Relaxed structures from a DFT study of a free-standing (112) film of 8 cation layers cut from tetragonal (P42/nmc) ZrO2; indexed on a 3.6 × 3.6 × 5.2 Å cell, at +1.5% biaxial strain, bare

They can include metastable forms, forms that only their symmetry keeps from distorting, and reference structures, such as a clean host or a free molecule. Many lattices were held, and may come from another functional. Learned potentials proposed many of the starting structures, and made any amorphous part.

A bulk crystal (ZrO2), relaxed in r2SCAN+rVV10 with the lattice of the film's plane held:
{"group": "C2/c", "cell": {"a": 5.074, "b": 5.16, "c": 5.212, "beta": 91.75}, "sites": [["O", "8f", 0.2498, 0.4991, 0.5534], ["Zr", "4e", 0, 0.2582, 0.25]]}

A film (32 O and 16 Zr atoms), relaxed in r2SCAN+rVV10:
48
Lattice="5.16 0 0 0 7.384 0 0 0 27.8" pbc="T T F"
O 2.932 5.702 7.011
O 1.511 2.077 7.541
O 4.06 2.533 7.655
O 0.526 6.406 7.735
Zr 2.144 0.123 7.767
Zr 2.632 3.91 7.759
Zr 0.051 2.379 9.229
O 1.195 4.099 9.244
O 3.491 0.027 9.266
O 3.758 4.343 9.521
Zr 5.052 6.019 9.547
O 1.046 0.578 9.675
O 3.949 2.091 10.92
O 1.28 5.841 11.101
Zr 2.594 0.537 11.208
Zr 2.533 4.207 11.255
O 1.385 2.526 11.395
O 3.85 6.204 11.466
O 1.196 0.384 12.797
O 3.852 3.973 12.818
Zr 5.14 2.324 12.947
Zr 0.061 6.081 13.021
O 3.761 0.784 13.152
O 1.276 4.403 13.205
O 1.184 2.176 14.646
O 3.856 5.941 14.594
Zr 2.643 4.262 14.776
Zr 2.561 0.634 14.853
O 3.78 2.574 15.001
O 1.274 6.37 14.981
O 1.273 4.139 16.332
O 3.968 0.433 16.404
Zr 5.117 6.135 16.544
Zr 0.018 2.424 16.59
O 3.864 4.502 16.695
O 1.373 0.87 16.88
O 3.631 2.382 18.124
Zr 2.478 4.323 18.251
O 1.188 6.001 18.275
O 0.915 2.935 18.533
Zr 2.642 0.578 18.565
O 3.787 6.243 18.553
Zr 4.73 2.84 20.032
Zr 0.064 6.436 20.04
O 1.498 0.42 20.144
O 3.11 3.938 20.064
O 4.107 0.884 20.255
O 0.358 4.643 20.789

A film (32 O and 16 Zr atoms), relaxed in r2SCAN+rVV10:
48
Lattice="5.16 0 0 0 7.384 0 0 0 27" pbc="T T F"
O 0.985 1.439 7.018
O 3.851 5.87 6.997
O 1.39 5.998 7.204
Zr 2.658 4.276 7.442
Zr 2.549 0.302 7.47
O 3.505 2.348 7.526
O 0.83 3.867 8.315
Zr 0.075 2.012 8.743
Zr 0.045 5.873 8.731
O 3.934 0.199 9.063
O 1.366 0.278 9.206
O 3.427 4.656 9.201
O 3.921 2.347 10.561
O 0.797 5.288 10.593
O 1.355 2.476 10.713
Zr 2.665 0.634 10.885
Zr 2.611 4.148 11.041
O 3.367 6.165 11.44
O 0.788 0.312 11.928
Zr 0.05 2.299 12.379
Zr 0.06 5.876 12.495
O 3.922 3.99 12.686
O 3.386 1.188 12.785
O 1.336 4.139 12.807
O 0.806 1.754 14.217
O 3.915 6.185 14.194
O 1.342 6.335 14.316
Zr 2.64 4.451 14.506
Zr 2.63 0.644 14.623
O 3.367 2.63 15.075
O 0.789 4.16 15.564
Zr 0.03 6.176 15.962
Zr 0.085 2.309 16.117
O 3.934 0.465 16.289
O 1.34 0.594 16.44
O 3.378 5.037 16.409
O 3.945 2.661 17.796
O 0.848 5.671 17.801
O 1.354 2.742 17.938
Zr 2.655 0.928 18.257
Zr 2.625 4.451 18.271
O 3.41 6.458 18.688
O 0.929 0.592 19.479
Zr 5.128 2.637 19.531
Zr 0.078 6.05 19.56
O 3.97 4.327 19.799
O 3.567 1.499 19.984
O 1.272 4.455 20.003
